Relaxed surfaces of Zr2Ti2N3 (Cmmm)

Miller indices refer to the conventional cell with roughly a = 6.5 Å, b = 8.3 Å, c = 3.2 Å. A slab's termination, or an adsorbate's site, needn't be the most stable one. Unless it was free, the lattice is the bulk crystal's, which may come from another functional.

A (201) slab (15 N, 10 Ti and 10 Zr atoms), relaxed in r2SCAN:
35
Lattice="6.1495 0 0 0.6987 6.1097 0 0 0 24.5194" pbc="T T F"
N 4.715 1.433 7.628
N 1.96 4.522 7.628
N 5.025 4.483 7.634
Ti 6.542 5.836 7.638
Zr 2.897 0.039 7.765
Zr 0.368 2.874 7.765
Ti 3.485 3.11 7.909
Ti 4.99 4.452 9.809
N 3.066 0.001 9.961
Zr 4.933 1.347 9.991
N 0.349 3.046 9.961
N 3.426 3.056 9.955
Zr 1.899 4.748 9.991
Ti 1.839 1.64 10.142
Ti 3.378 3.014 12.068
N 1.812 1.616 12.26
N 4.886 1.616 12.26
Zr 6.469 3.289 12.26
N 2.161 4.671 12.26
Zr 4.002 6.054 12.26
Ti 0.245 0.219 12.451
Ti 1.785 1.592 14.377
Zr 4.839 1.885 14.528
Zr 2.423 4.594 14.528
N 0.198 0.176 14.564
N 3.274 0.187 14.558
N 0.557 3.232 14.558
Ti 5.482 4.89 14.71
Ti 0.138 0.123 16.61
Zr 3.255 0.358 16.754
Zr 0.726 3.193 16.754
N 5.058 1.799 16.891
Ti 3.93 3.506 16.881
N 2.362 4.821 16.891
N 5.447 4.859 16.886

A (010) slab (12 N, 8 Ti and 8 Zr atoms), relaxed in r2SCAN with the first 14 atoms held:
28
Lattice="3.1489 0 0 0 6.6756 0 0 0 29.5255" pbc="T T F"
N 0 0 11.594
Ti 1.574 1.408 11.594
Ti 1.574 5.267 11.594
Zr 0 3.338 13.444
N 1.574 1.669 13.641
N 1.574 5.007 13.641
Zr 0 0 13.838
Ti 1.574 1.929 15.688
N 0 3.338 15.688
Ti 1.574 4.746 15.688
Zr 0 0 17.538
N 1.574 1.669 17.735
N 1.574 5.007 17.735
Zr 0 3.338 17.932
N 0 3.338 7.367
Ti 1.574 1.982 7.575
Ti 1.574 4.693 7.575
Zr 0 0 9.399
N 1.574 1.679 9.526
N 1.574 4.997 9.526
Zr 0 3.338 9.753
N 0 0 19.769
Ti 1.574 1.422 19.764
Ti 1.574 5.254 19.764
Zr 0 3.338 21.573
Zr 0 0 21.882
N 1.574 1.695 21.892
N 1.574 4.98 21.892

A (130) slab (30 N, 20 Ti and 20 Zr atoms), relaxed in r2SCAN:
70
Lattice="6.2978 0 0 0 10.8179 0 0 0 27.6314" pbc="T T F"
N 4.723 0.469 7.813
Ti 1.574 4.457 8.336
Ti 4.723 4.474 8.337
Zr 3.198 10.099 8.503
Zr 6.249 10.099 8.503
N 0.001 3.172 8.695
N 3.148 3.172 8.695
N 1.574 8.508 8.72
N 4.723 8.505 8.78
Ti 4.723 1.834 9.139
Zr 0.01 7.01 9.217
Zr 3.139 7.01 9.217
Ti 1.574 1.891 9.299
N 1.574 5.423 10.004
N 4.723 5.416 10.019
Ti 1.574 9.04 10.821
Ti 4.723 9.018 10.844
Zr 3.155 3.952 10.875
Zr 6.291 3.952 10.875
N 4.723 2.34 11.243
N 1.574 2.326 11.25
N 0.011 7.725 11.306
N 3.138 7.725 11.306
Zr 3.159 0.721 11.707
Zr 6.288 0.721 11.707
Ti 1.574 6.426 11.819
Ti 4.723 6.425 11.821
N 1.574 10.063 12.562
N 4.723 10.06 12.566
Ti 4.723 2.845 13.288
Ti 1.574 2.853 13.277
Zr 0.002 8.571 13.378
Zr 3.147 8.571 13.378
N 0 1.549 13.816
N 3.149 1.549 13.816
N 1.574 6.955 13.813
N 4.723 6.961 13.819
Ti 1.574 0.253 14.344
Zr 3.151 5.345 14.253
Zr 6.296 5.345 14.253
Ti 4.723 0.246 14.355
N 1.574 3.856 15.065
N 4.723 3.854 15.07
Ti 1.574 7.491 15.811
Ti 4.723 7.49 15.812
Zr 0.01 2.377 15.924
Zr 3.139 2.377 15.924
N 3.16 6.191 16.325
N 6.287 6.191 16.325
N 1.574 0.758 16.388
N 4.723 0.773 16.381
Ti 1.574 4.899 16.787
Ti 4.723 4.877 16.81
Zr 0.007 9.965 16.756
Zr 3.142 9.965 16.756
N 1.574 8.5 17.613
N 4.723 8.494 17.627
Ti 4.723 1.207 18.333
Zr 3.159 6.906 18.414
Zr 6.288 6.906 18.414
Ti 1.574 1.264 18.493
N 1.574 5.411 18.851
N 4.723 5.409 18.912
N 3.15 10.745 18.936
N 6.297 10.745 18.936
Zr 0.049 3.817 19.128
Zr 3.1 3.817 19.128
Ti 1.574 9.443 19.295
Ti 4.723 9.459 19.295
N 1.574 2.629 19.818

A (010) slab (24 N, 16 Ti and 16 Zr atoms), relaxed in r2SCAN:
56
Lattice="3.1489 0 0 0 13.3511 0 0 0 31.3756" pbc="T T F"
N 0 3.338 7.411
Ti 1.574 2.009 7.65
Ti 1.574 4.667 7.65
Zr 0 6.841 9.386
Zr 0 13.186 9.386
N 1.574 1.636 9.54
N 1.574 5.039 9.54
N 1.574 8.421 9.493
N 1.574 11.606 9.493
Zr 0 3.338 9.799
Zr 0 10.013 9.808
Ti 1.574 1.375 11.573
Ti 1.574 5.3 11.573
N 0 6.717 11.592
Ti 1.574 8.119 11.626
Ti 1.574 11.908 11.626
N 0 13.309 11.592
Zr 0 3.338 13.43
Zr 0 10.013 13.463
N 1.574 1.663 13.622
N 1.574 5.013 13.622
N 1.574 8.348 13.654
N 1.574 11.678 13.654
Zr 0 0.002 13.834
Zr 0 6.674 13.834
Ti 1.574 1.936 15.671
N 0 3.338 15.669
Ti 1.574 4.74 15.671
Ti 1.574 8.611 15.704
N 0 10.013 15.707
Ti 1.574 11.415 15.704
Zr 0 6.677 17.542
Zr 0 13.349 17.542
N 1.574 1.673 17.721
N 1.574 5.003 17.721
N 1.574 8.338 17.754
N 1.574 11.688 17.754
Zr 0 3.338 17.913
Zr 0 10.013 17.945
N 0 0.042 19.784
Ti 1.574 1.443 19.75
Ti 1.574 5.232 19.75
N 0 6.634 19.784
Ti 1.574 8.051 19.802
Ti 1.574 11.976 19.802
Zr 0 3.338 21.567
Zr 0 10.013 21.576
N 1.574 8.312 21.836
N 1.574 11.715 21.836
N 1.574 1.746 21.883
N 1.574 4.93 21.883
Zr 0 0.165 21.989
Zr 0 6.511 21.989
Ti 1.574 8.684 23.725
Ti 1.574 11.342 23.725
N 0 10.013 23.964

A (150) slab (21 N, 14 Ti and 14 Zr atoms), relaxed in r2SCAN with the first 19 atoms held:
49
Lattice="3.1489 0 0 0 17.1837 0 0 0 25.8797" pbc="T T F"
N 1.574 2.109 10.887
Zr 0 0.441 11.094
Ti 1.574 8.827 11.347
N 0 7.459 11.682
N 1.574 16.051 11.682
Ti 1.574 6.091 12.018
Zr 0 14.477 12.271
N 1.574 12.809 12.478
Zr 0 11.141 12.684
Ti 1.574 2.343 12.937
N 0 0.975 13.273
N 1.574 9.567 13.273
Ti 1.574 16.791 13.608
Zr 0 7.993 13.862
N 1.574 6.326 14.068
Zr 0 4.658 14.275
Ti 1.574 13.044 14.528
N 1.574 3.084 14.863
N 0 11.676 14.863
N 1.574 14.97 7.667
Zr 0 16.504 7.737
Zr 0 13.361 8.069
Ti 1.574 4.614 8.299
N 0 3.257 8.427
N 1.574 11.757 8.46
Ti 1.574 1.935 8.819
Zr 0 10.282 9.146
N 1.574 8.65 9.22
Zr 0 7.076 9.501
Ti 1.574 15.258 9.829
N 1.574 5.361 10.074
N 0 13.867 10.137
Ti 1.574 12.528 10.474
Zr 0 3.77 10.711
Ti 1.574 10.363 15.145
Zr 0 1.496 15.385
N 1.574 17.026 15.66
Zr 0 15.367 15.841
Ti 1.574 6.445 16.262
N 0 5.031 16.528
N 1.574 13.81 16.479
Ti 1.574 3.688 16.727
Zr 0 12.141 17.025
Zr 0 8.924 17.341
N 1.574 10.606 17.282
Ti 1.574 0.078 17.609
N 1.574 7.631 17.684
N 0 16.018 18.137
Ti 1.574 14.65 18.234

A (130) slab (15 N, 10 Ti and 10 Zr atoms), relaxed in r2SCAN with the first 12 atoms held:
35
Lattice="3.1489 0 0 0 10.8179 0 0 0 26.9013" pbc="T T F"
N 1.574 10.048 11.822
Ti 1.574 2.853 12.553
Zr 0 8.577 12.636
N 0 1.549 13.086
N 1.574 6.958 13.086
Zr 0 5.339 13.535
Ti 1.574 0.246 13.619
N 1.574 3.869 14.349
Ti 1.574 7.492 15.079
Zr 0 2.398 15.162
N 1.574 0.779 15.612
N 0 6.188 15.612
Ti 1.574 4.45 7.609
Zr 0 10.069 7.846
N 0 3.136 7.937
N 1.574 8.551 7.995
Ti 1.574 1.879 8.517
Zr 0 7.015 8.482
N 1.574 5.407 9.277
Zr 0 3.937 10.137
Ti 1.574 9.029 10.092
N 1.574 2.32 10.517
N 0 7.706 10.585
Zr 0 0.713 10.98
Ti 1.574 6.409 11.084
Zr 0 9.984 16.006
Ti 1.574 4.918 16.082
N 1.574 8.52 16.88
Ti 1.574 1.279 17.714
Zr 0 6.947 17.682
N 1.574 5.487 18.156
N 0 10.741 18.16
Zr 0 3.829 18.48
Ti 1.574 9.465 18.561
N 1.574 2.616 19.011

A (150) slab (42 N, 28 Ti and 28 Zr atoms), relaxed in r2SCAN with the first 36 atoms held:
98
Lattice="6.2978 0 0 0 17.1837 0 0 0 26.1329" pbc="T T F"
Zr 0 0.441 11.094
Zr 3.149 0.441 11.094
Ti 1.574 8.827 11.347
Ti 4.723 8.827 11.347
N 0 7.459 11.682
N 3.149 7.459 11.682
N 1.574 16.051 11.682
N 4.723 16.051 11.682
Ti 1.574 6.091 12.018
Ti 4.723 6.091 12.018
Zr 0 14.477 12.271
Zr 3.149 14.477 12.271
N 1.574 12.809 12.478
N 4.723 12.809 12.478
Zr 0 11.141 12.684
Zr 3.149 11.141 12.684
Ti 1.574 2.343 12.937
Ti 4.723 2.343 12.937
N 0 0.975 13.273
N 3.149 0.975 13.273
N 1.574 9.567 13.273
N 4.723 9.567 13.273
Ti 1.574 16.791 13.608
Ti 4.723 16.791 13.608
Zr 0 7.993 13.862
Zr 3.149 7.993 13.862
N 1.574 6.326 14.068
N 4.723 6.326 14.068
Zr 0 4.658 14.275
Zr 3.149 4.658 14.275
Ti 1.574 13.044 14.528
Ti 4.723 13.044 14.528
N 1.574 3.084 14.863
N 4.723 3.084 14.863
N 0 11.676 14.863
N 3.149 11.676 14.863
Zr 0 16.29 7.598
N 1.459 14.836 7.705
N 4.839 14.836 7.705
Zr 3.149 13.399 8.042
Zr 0 13.219 8.102
Ti 1.586 4.578 8.312
Ti 4.712 4.578 8.312
N 0 3.229 8.427
N 3.149 3.186 8.387
N 1.597 11.746 8.45
N 4.701 11.746 8.45
Ti 1.534 1.937 8.856
Ti 4.764 1.937 8.856
Zr 3.149 10.284 9.146
N 1.575 8.64 9.22
N 4.723 8.64 9.22
Zr 0 10.252 9.174
Zr 0 7.068 9.503
Zr 3.149 7.078 9.498
Ti 1.572 15.276 9.754
Ti 4.726 15.276 9.754
N 1.578 5.359 10.073
N 4.72 5.359 10.073
N 0 13.901 10.126
N 3.149 13.923 10.083
Ti 1.595 12.544 10.479
Ti 4.702 12.544 10.479
Zr 0 3.779 10.71
Zr 3.149 3.76 10.697
N 1.573 2.105 10.864
N 4.725 2.105 10.864
Ti 1.566 10.318 15.152
Ti 4.732 10.318 15.152
Zr 0 1.5 15.39
Zr 3.149 1.497 15.378
N 1.573 17.024 15.659
N 4.725 17.024 15.659
Zr 0 15.362 15.828
Zr 3.149 15.364 15.832
Ti 1.496 6.487 16.137
Ti 4.802 6.487 16.137
N 0 5.079 16.488
N 1.572 13.801 16.48
N 4.726 13.801 16.48
N 3.149 5.144 16.612
Ti 1.571 3.747 16.741
Ti 4.726 3.747 16.741
Zr 0 12.08 17.035
Zr 3.149 12.119 17.028
Zr 3.149 8.981 17.236
Zr 0 8.839 17.349
N 1.565 10.524 17.28
N 4.733 10.524 17.28
Ti 1.577 0.085 17.612
Ti 4.721 0.085 17.612
N 1.69 7.479 17.95
N 4.608 7.479 17.95
N 0 16.015 18.122
N 3.149 16.019 18.127
Ti 1.575 14.641 18.223
Ti 4.723 14.641 18.223
Zr 3.149 6.207 18.494

A (150) slab (42 N, 28 Ti and 28 Zr atoms), relaxed in r2SCAN:
98
Lattice="6.2978 0 0 0 17.1837 0 0 0 26.1329" pbc="T T F"
N 4.723 16.889 7.467
Zr 3.185 15.515 7.805
Zr 6.261 15.515 7.805
Ti 1.574 6.771 8.105
Ti 4.723 6.771 8.107
N 0.008 5.395 8.203
N 3.141 5.395 8.203
N 1.574 13.959 8.307
N 4.723 13.996 8.298
Ti 1.574 4.14 8.722
Ti 4.723 4.16 8.728
Zr 0.006 12.532 9.013
Zr 3.143 12.532 9.013
N 1.574 10.896 9.062
N 4.723 10.885 9.061
Ti 4.723 0.485 9.236
Zr 3.15 9.311 9.304
Zr 6.297 9.311 9.304
Ti 1.574 0.431 9.548
N 1.574 7.608 9.847
N 4.723 7.61 9.846
N 0.002 16.248 9.805
N 3.147 16.248 9.805
Ti 1.574 14.85 10.259
Ti 4.723 14.876 10.266
Zr 0.003 6.036 10.493
Zr 3.146 6.036 10.493
N 1.574 4.372 10.676
N 4.723 4.379 10.676
Zr 3.161 2.691 10.942
Zr 6.285 2.691 10.942
Ti 1.574 11.083 11.181
Ti 4.723 11.085 11.177
N 1.574 1.119 11.436
N 4.723 1.128 11.427
N 3.15 9.713 11.473
N 6.297 9.713 11.473
Ti 1.574 8.332 11.81
Ti 4.723 8.335 11.804
Zr 3.163 16.775 11.992
Zr 6.284 16.775 11.992
N 1.574 15.094 12.264
N 4.723 15.103 12.277
Zr -0.001 13.419 12.469
Zr 3.149 13.419 12.469
Ti 1.574 4.615 12.726
Ti 4.723 4.637 12.722
N 0 3.242 13.066
N 3.149 3.242 13.066
N 1.574 11.836 13.065
N 4.723 11.831 13.068
Ti 1.574 1.846 13.411
Ti 4.723 1.869 13.407
Zr 0.001 10.248 13.664
Zr 3.148 10.248 13.664
N 1.574 8.564 13.856
N 4.723 8.574 13.869
Zr 0.014 6.892 14.141
Zr 3.135 6.892 14.141
Ti 1.574 15.332 14.329
Ti 4.723 15.335 14.323
N 1.574 5.355 14.706
N 4.723 5.365 14.697
N 0.001 13.954 14.659
N 3.148 13.954 14.659
Ti 1.574 12.582 14.956
Ti 4.723 12.584 14.952
Zr 0.012 3.792 15.191
Zr 3.136 3.792 15.191
N 1.574 2.104 15.457
N 4.723 2.111 15.456
Zr 3.152 0.447 15.64
Zr 6.295 0.447 15.64
Ti 1.574 8.791 15.867
Ti 4.723 8.817 15.874
N 3.151 7.419 16.328
N 6.296 7.419 16.328
N 1.574 16.057 16.287
N 4.723 16.059 16.286
Ti 4.723 6.052 16.584
Zr 0.001 14.356 16.829
Zr 3.148 14.356 16.829
Ti 1.574 5.998 16.897
Zr 3.155 11.135 17.12
Zr 6.291 11.135 17.12
N 1.574 12.782 17.071
N 4.723 12.771 17.071
Ti 1.574 2.323 17.405
Ti 4.723 2.343 17.411
N 1.574 9.671 17.835
N 4.723 9.708 17.826
N 3.157 1.088 17.93
N 6.29 1.088 17.93
Ti 1.574 16.896 18.025
Ti 4.723 16.896 18.027
Zr 0.037 8.152 18.328
Zr 3.112 8.152 18.328
N 1.574 6.778 18.666

A (100) slab (24 N, 16 Ti and 16 Zr atoms), relaxed in r2SCAN:
56
Lattice="6.2978 0 0 0 8.1878 0 0 0 28.3511" pbc="T T F"
N 0 0 7.577
Zr 0 2.142 7.767
Zr 0 6.046 7.767
Ti 1.451 0 9.026
Ti 4.847 0 9.026
N 1.554 2.049 9.164
N 4.744 2.049 9.164
N 1.554 6.139 9.164
N 4.744 6.139 9.164
Ti 1.497 4.094 9.482
Ti 4.801 4.094 9.482
Zr 3.149 1.848 10.741
Zr 3.149 6.34 10.741
N 3.149 4.094 10.794
Zr 0 1.826 10.926
N 0 4.094 10.879
Zr 0 6.362 10.926
Ti 1.592 4.094 12.231
Ti 4.706 4.094 12.231
N 1.593 2.059 12.514
N 4.705 2.059 12.514
N 1.593 6.129 12.514
N 4.705 6.129 12.514
Ti 1.577 0 12.76
Ti 4.721 0 12.76
N 0 0 14.187
N 3.149 0 14.165
Zr 0 2.23 14.19
Zr 3.149 2.23 14.162
Zr 0 5.958 14.19
Zr 3.149 5.958 14.162
Ti 1.572 0 15.591
Ti 4.726 0 15.591
N 1.556 2.059 15.837
N 4.741 2.059 15.837
N 1.556 6.129 15.837
N 4.741 6.129 15.837
Ti 1.557 4.094 16.121
Ti 4.741 4.094 16.121
Zr 3.149 1.826 17.425
Zr 3.149 6.362 17.425
N 3.149 4.094 17.472
Zr 0 1.848 17.61
N 0 4.094 17.557
Zr 0 6.34 17.61
Ti 1.652 4.094 18.869
Ti 4.645 4.094 18.869
N 1.595 2.049 19.187
N 4.703 2.049 19.187
N 1.595 6.139 19.187
N 4.703 6.139 19.187
Ti 1.698 0 19.325
Ti 4.6 0 19.325
Zr 3.149 2.142 20.584
Zr 3.149 6.046 20.584
N 3.149 0 20.774

A (120) slab (36 N, 24 Ti and 24 Zr atoms), relaxed in r2SCAN:
84
Lattice="6.2978 0 0 0 15.6618 0 0 0 25.4697" pbc="T T F"
N 4.723 13.717 7.647
Ti 1.574 9.846 7.669
Ti 4.723 9.833 7.665
N 4.723 5.719 7.884
N 3.157 8.609 8.207
N 6.29 8.609 8.207
Zr 3.173 12.462 8.175
Zr 6.274 12.462 8.175
Zr 3.195 4.669 8.787
Zr 6.252 4.669 8.787
Ti 4.723 7.335 8.859
Ti 1.574 7.461 8.989
N 1.574 11.041 9.201
N 4.723 11.072 9.206
N 1.574 3.161 9.294
N 4.723 3.168 9.348
Ti 4.723 14.744 9.276
Ti 1.574 14.769 9.484
Zr 0.008 1.738 10.042
Zr 3.141 1.738 10.042
N 3.164 13.567 10.1
N 6.282 13.567 10.1
Zr 3.151 9.723 10.225
Zr 6.296 9.723 10.225
N 4.723 8.186 10.844
Ti 1.574 12.339 10.826
Ti 4.723 12.329 10.838
N 1.574 8.172 10.852
N 1.574 0.345 11.056
N 4.723 0.358 11.066
Ti 1.574 3.995 11.27
Ti 4.723 3.984 11.299
Zr 3.158 6.655 11.559
Zr 6.289 6.655 11.559
N 0.015 2.8 11.986
N 3.134 2.8 11.986
Zr 3.161 14.692 12.041
Zr 6.286 14.692 12.041
Ti 1.574 1.614 12.716
Ti 4.723 1.616 12.705
N 1.574 5.337 12.724
N 4.723 5.34 12.746
N 1.574 13.151 12.726
N 4.723 13.187 12.744
Ti 1.574 9.06 12.765
Ti 4.723 9.062 12.754
Zr 0.012 11.647 13.428
Zr 3.137 11.647 13.428
N 3.164 7.876 13.484
N 6.283 7.876 13.484
Zr 0.009 4.021 13.911
Zr 3.14 4.021 13.911
Ti 1.574 6.693 14.17
Ti 4.723 6.681 14.2
N 1.574 10.318 14.404
N 4.723 10.331 14.414
N 1.574 2.49 14.626
N 4.723 2.504 14.617
Ti 1.574 14.009 14.632
Ti 4.723 13.999 14.644
Zr 0.002 0.953 15.244
Zr 3.147 0.953 15.244
Zr 3.156 8.939 15.427
Zr 6.29 8.939 15.427
N 0.016 12.771 15.37
N 3.133 12.771 15.37
Ti 4.723 11.569 15.986
N 1.574 7.509 16.122
N 4.723 7.515 16.176
Ti 1.574 11.594 16.194
N 1.574 15.266 16.264
N 4.723 15.297 16.268
Ti 4.723 3.215 16.48
Ti 1.574 3.341 16.611
Zr 0.046 6.007 16.683
Zr 3.103 6.007 16.683
N 0.008 2.067 17.262
N 3.141 2.067 17.262
Zr 0.024 13.876 17.295
Zr 3.125 13.876 17.295
N 1.574 4.957 17.586
Ti 1.574 0.843 17.805
Ti 4.723 0.831 17.8
N 1.574 12.621 17.823

A (120) slab (18 N, 12 Ti and 12 Zr atoms), relaxed in r2SCAN with the first 18 atoms held:
42
Lattice="3.1489 0 0 0 15.6618 0 0 0 25.3335" pbc="T T F"
Ti 1.574 12.321 10.854
N 1.574 0.353 10.99
N 1.574 8.183 10.99
Ti 1.574 4.046 11.126
Zr 0 6.658 11.695
N 0 2.845 11.862
Zr 0 14.695 12.03
Ti 1.574 1.645 12.599
N 1.574 5.338 12.735
N 1.574 13.169 12.735
Ti 1.574 9.032 12.871
Zr 0 11.643 13.44
N 0 7.831 13.607
Zr 0 4.018 13.775
Ti 1.574 6.63 14.344
N 1.574 2.493 14.48
N 1.574 10.324 14.48
Ti 1.574 14.017 14.616
N 1.574 13.707 7.676
Ti 1.574 9.772 7.755
N 1.574 5.803 7.905
Zr 0 12.479 8.118
N 0 8.588 8.354
Zr 0 4.68 8.599
Ti 1.574 7.318 8.997
N 1.574 3.1 9.222
N 1.574 11.012 9.237
Ti 1.574 14.701 9.298
Zr 0 1.727 9.967
N 0 13.539 10.084
Zr 0 9.707 10.346
Zr 0 0.975 15.164
N 0 12.791 15.358
Zr 0 8.903 15.537
Ti 1.574 11.595 16.041
N 1.574 15.335 16.186
N 1.574 7.467 16.305
Ti 1.574 3.298 16.39
Zr 0 5.995 16.715
N 0 2.166 17.193
Zr 0 14.032 17.2
Ti 1.574 0.93 17.719
